Relaxed point defects in NbHf4NC4 (I4/m)

Each is one defect in a periodic cell, named by the atoms that it adds and removes. Nearby atoms may have rearranged, and its site needn't be the most stable one. Unless it was free, the lattice is the bulk crystal's, which may come from another functional.

Cu in place of one Hf atom (C32CuHf31N8Nb8), relaxed in r2SCAN:
80
Lattice="-7.2391 7.2391 0 7.2391 0 9.2031 14.4783 14.4783 18.4062" pbc="T T T"
C -1.459 4.338 2.298
Hf -5.064 7.999 2.273
Hf 1.458 2.899 4.614
N 3.623 3.622 4.64
C 0.72 5.106 4.596
C -2.141 6.522 4.603
Nb 0.005 7.243 4.626
Hf -2.897 8.702 4.596
C 4.335 1.482 6.897
Nb 3.631 3.613 6.935
Hf 0.738 5.083 6.907
C 2.909 5.759 6.898
N 0.008 7.252 6.893
Hf 2.175 7.999 6.93
Hf -0.7 9.414 6.927
C -1.459 11.577 6.905
C 6.432 2.122 9.203
N 3.625 3.628 9.203
Hf 5.829 4.334 9.203
Hf 2.912 5.801 9.203
C 5.101 6.53 9.203
Nb 7.219 7.236 9.203
Nb 0.022 7.27 9.203
C 2.162 7.893 9.203
Hf 4.316 8.73 9.203
Cu 1.158 9.698 9.203
C 0.681 12.465 9.203
Nb 3.58 10.854 11.385
C 8.748 2.917 11.526
Hf 7.981 5.04 11.473
Hf 5.079 6.524 11.499
N 7.239 7.247 11.504
C 4.335 8.72 11.504
Hf 6.505 9.43 11.498
C 5.768 11.586 11.5
C 2.897 13.003 11.502
Hf 2.163 15.195 11.496
Hf 10.139 5.784 13.8
C 9.384 7.957 13.809
C 6.522 9.387 13.803
Hf 8.697 10.138 13.793
Hf 5.784 11.584 13.807
C 7.96 12.346 13.81
C 5.098 13.761 13.803
Hf 4.342 15.941 13.81
Hf 12.319 6.524 16.11
C 11.574 8.72 16.105
C 8.748 10.156 16.083
Hf 7.981 12.279 16.136
C 10.136 13.003 16.108
N 7.239 14.487 16.105
Hf 9.402 15.195 16.113
Hf 6.505 16.669 16.112
C 5.768 18.825 16.109
Nb 10.819 10.854 16.225
C 13.766 9.395 18.406
N 10.957 10.905 18.406
Hf 13.072 11.622 18.406
Hf 10.115 12.995 18.406
C 12.332 13.761 18.406
C 9.386 15.206 18.406
Hf 11.577 15.911 18.406
Hf 8.689 17.376 18.406
C 7.98 19.566 18.406
C 15.958 10.145 20.716
Hf 15.217 12.322 20.702
Hf 12.305 13.752 20.701
N 14.486 14.491 20.716
C 11.574 15.96 20.712
Hf 13.778 16.653 20.683
Nb 10.87 18.091 20.674
C 10.148 20.237 20.711
Hf 17.378 13.023 23.013
Nb 14.484 14.482 22.983
C 16.624 15.197 23.003
C 13.761 16.626 23.009
N 10.862 18.1 22.969
Hf 13.024 18.823 23.005
Hf 19.544 13.752 25.314
C 15.958 17.384 25.3

Cu in place of one Nb atom (C32CuHf32N8Nb7, net moment 0.6 μB), relaxed in r2SCAN:
80
Lattice="-7.2391 7.2391 0 7.2391 0 9.2031 14.4783 14.4783 18.4062" pbc="T T T"
Cu 0 0 0
N -3.62 3.62 0
C -1.476 4.334 2.302
Hf -5.086 7.957 2.29
Hf 1.459 2.897 4.604
N 3.62 3.62 4.602
C 0.721 5.095 4.591
C -2.144 6.518 4.591
Hf -2.897 8.698 4.599
N 0 7.239 6.679
C 4.346 1.47 6.901
Hf 0.717 5.086 6.914
C 2.893 5.769 6.901
Hf 2.153 7.957 6.914
Hf -0.717 9.392 6.914
C -1.476 11.573 6.901
Nb 3.62 3.62 6.971
C 6.511 2.179 9.203
Hf 5.777 4.35 9.203
Hf 2.848 5.826 9.203
C 5.097 6.519 9.203
Nb 7.239 7.239 9.203
C 2.179 7.968 9.203
Hf 4.35 8.702 9.203
Hf 1.413 10.087 9.203
N 3.62 10.859 9.203
C 0.72 12.336 9.203
Nb 3.62 10.859 11.435
C 8.709 2.893 11.505
Hf 7.957 5.062 11.492
Hf 5.062 6.521 11.492
N 7.239 7.239 11.482
C 4.334 8.715 11.505
Hf 6.521 9.416 11.492
C 5.769 11.586 11.505
C 2.905 13.003 11.505
Hf 2.177 15.196 11.492
Hf 10.136 5.78 13.802
Nb 7.239 7.239 13.787
C 9.383 7.96 13.794
C 6.518 9.383 13.794
Hf 8.698 10.136 13.802
N 10.859 10.859 13.805
Hf 5.78 11.581 13.807
C 7.96 12.334 13.815
C 5.095 13.758 13.815
Nb 7.239 14.478 13.822
Hf 4.342 15.937 13.807
Hf 12.302 6.521 16.117
C 11.573 8.715 16.104
C 8.709 10.132 16.104
Hf 7.957 12.302 16.117
C 10.144 13.003 16.104
N 7.239 14.478 16.128
Hf 9.416 15.196 16.117
Hf 6.521 16.655 16.117
C 5.769 18.825 16.104
Nb 10.859 10.859 16.174
C 13.758 9.381 18.406
Hf 13.065 11.63 18.406
Hf 10.128 13.016 18.406
C 12.299 13.75 18.406
C 9.381 15.199 18.406
Hf 11.63 15.891 18.406
Hf 8.702 17.367 18.406
C 7.968 19.538 18.406
Nb 10.859 18.098 20.638
C 15.954 10.144 20.708
Hf 15.196 12.325 20.696
Hf 12.325 13.761 20.696
C 11.586 15.948 20.708
Hf 13.761 16.632 20.696
C 10.132 20.248 20.708
N 14.478 14.478 20.93
Hf 17.375 13.019 23.01
C 16.622 15.199 23.019
C 13.758 16.622 23.019
Hf 13.019 18.821 23.005
Hf 19.564 13.761 25.32
C 15.954 17.383 25.307

Cu in place of one C atom (C31CuHf32N8Nb8), relaxed in r2SCAN:
80
Lattice="-7.2391 7.2391 0 7.2391 0 9.2031 14.4783 14.4783 18.4062" pbc="T T T"
C -1.474 4.342 2.304
Hf -5.067 7.96 2.459
Hf 1.436 2.912 4.613
C 0.719 5.094 4.605
C -2.144 6.515 4.598
Nb -0.015 7.226 4.602
Hf -2.877 8.695 4.618
Hf 2.172 7.96 6.744
Nb 3.622 3.622 6.818
C 4.339 1.471 6.902
Hf 0.725 5.083 6.908
C 2.901 5.766 6.895
N -0.022 7.233 6.885
Hf -0.708 9.404 6.91
C -1.474 11.581 6.899
C 6.512 2.151 9.203
Hf 5.798 4.335 9.203
Hf 2.967 5.609 9.203
C 5.102 6.517 9.203
Cu 2.115 7.918 9.203
Hf 4.468 8.748 9.203
Hf 1.431 10.291 9.203
C 0.725 12.34 9.203
Nb 0.007 14.465 9.203
C 8.72 2.903 11.509
Hf 7.96 5.087 11.525
Hf 5.063 6.524 11.506
N 7.239 7.242 11.494
C 4.346 8.716 11.51
Hf 6.527 9.415 11.528
C 5.765 11.581 11.508
C 2.894 13.009 11.502
Hf 2.169 15.201 11.508
Nb 3.61 10.846 11.575
Hf 10.146 5.778 13.797
C 9.391 7.961 13.784
C 6.517 9.389 13.807
Hf 8.675 10.151 13.793
N 3.625 10.858 13.801
Hf 5.799 11.584 13.808
C 7.958 12.333 13.802
C 5.095 13.755 13.808
Nb 7.224 14.465 13.804
Hf 4.362 15.934 13.789
N 3.625 18.097 13.808
Nb 10.85 10.846 16.034
Hf 12.302 6.524 16.103
C 11.585 8.716 16.1
C 8.72 10.143 16.101
Hf 7.96 12.326 16.084
C 10.133 13.009 16.107
N 7.239 14.481 16.115
Hf 9.409 15.201 16.101
Hf 6.527 16.654 16.082
C 5.765 18.82 16.102
C 13.763 9.392 18.406
N 10.864 10.866 18.406
Hf 13.018 11.575 18.406
Hf 10.148 13.041 18.406
C 12.305 13.749 18.406
Nb 14.303 14.418 18.406
C 9.386 15.201 18.406
Hf 11.562 15.957 18.406
Hf 8.68 17.363 18.406
N 10.867 18.077 18.406
C 7.962 19.565 18.406
C 15.953 10.137 20.706
Hf 15.203 12.322 20.702
Hf 12.306 13.753 20.731
N 14.456 14.473 20.724
C 11.578 15.949 20.707
Hf 13.77 16.643 20.7
C 10.14 20.244 20.715
Nb 10.861 18.101 20.791
Hf 17.385 13.017 23.015
C 16.63 15.2 23.029
C 13.756 16.629 23.005
Hf 13.038 18.823 23.004
Hf 19.545 13.753 25.285
C 15.953 17.376 25.31

Cu in place of one N atom (C32CuHf32N7Nb8), relaxed in r2SCAN:
80
Lattice="-7.2391 7.2391 0 7.2391 0 9.2031 14.4783 14.4783 18.4062" pbc="T T T"
C -1.477 4.362 2.301
Hf -4.93 8.009 2.301
Hf 1.438 2.886 4.597
N 3.62 3.62 4.615
C 0.717 5.098 4.601
C -2.141 6.522 4.601
Hf -2.891 8.694 4.621
Nb 0 7.239 4.691
C 4.338 1.482 6.908
Nb 3.62 3.62 6.902
Hf 0.734 5.054 6.901
C 2.901 5.757 6.908
N 0 7.239 6.853
Hf 2.185 7.973 6.901
Hf -0.734 9.424 6.901
C -1.482 11.577 6.896
Nb 0 7.239 9.018
C 6.514 2.169 9.192
N 3.62 3.62 9.19
Hf 5.784 4.348 9.184
Hf 2.886 5.801 9.207
C 5.098 6.522 9.203
C 2.169 7.964 9.192
Hf 4.348 8.694 9.184
Hf 1.438 10.125 9.207
C 0.717 12.337 9.203
C 8.723 2.916 11.504
Hf 7.964 5.095 11.504
Hf 5.095 6.514 11.504
N 7.239 7.239 11.504
C 4.362 8.716 11.504
Hf 6.514 9.383 11.504
Nb 3.62 10.859 11.504
C 5.755 11.562 11.504
C 2.877 13.001 11.504
Hf 2.144 15.203 11.504
Hf 10.13 5.784 13.824
C 9.38 7.956 13.805
C 6.522 9.38 13.805
Hf 8.694 10.13 13.824
N 10.859 10.859 13.818
Hf 5.801 11.593 13.8
C 7.964 12.309 13.816
C 5.07 13.753 13.816
Hf 4.354 15.917 13.8
Nb 7.239 14.478 13.99
Hf 12.293 6.505 16.107
C 11.577 8.721 16.1
C 8.721 10.14 16.111
Nb 10.859 10.859 16.105
Hf 7.973 12.293 16.107
C 10.14 12.996 16.1
Hf 9.424 15.212 16.107
Hf 6.505 16.663 16.107
C 5.757 18.816 16.111
N 7.239 14.478 16.155
Nb 7.239 14.478 18.317
C 13.762 9.38 18.406
N 10.859 10.859 18.393
Hf 13.04 11.593 18.41
Hf 10.13 13.024 18.387
C 12.309 13.753 18.395
C 9.38 15.195 18.406
Hf 11.593 15.917 18.41
Hf 8.694 17.369 18.387
C 7.964 19.548 18.395
C 15.956 10.116 20.707
Hf 15.249 12.169 20.707
Hf 12.169 13.708 20.707
Cu 14.478 14.478 20.707
C 11.562 15.962 20.707
Hf 13.708 16.788 20.707
Nb 10.859 18.098 20.707
C 10.155 20.234 20.707
Hf 17.364 13.04 23.004
C 16.647 15.203 23.019
C 13.753 16.647 23.019
Hf 13.024 18.826 23.027
Hf 19.532 13.744 25.307
C 15.961 17.379 25.303
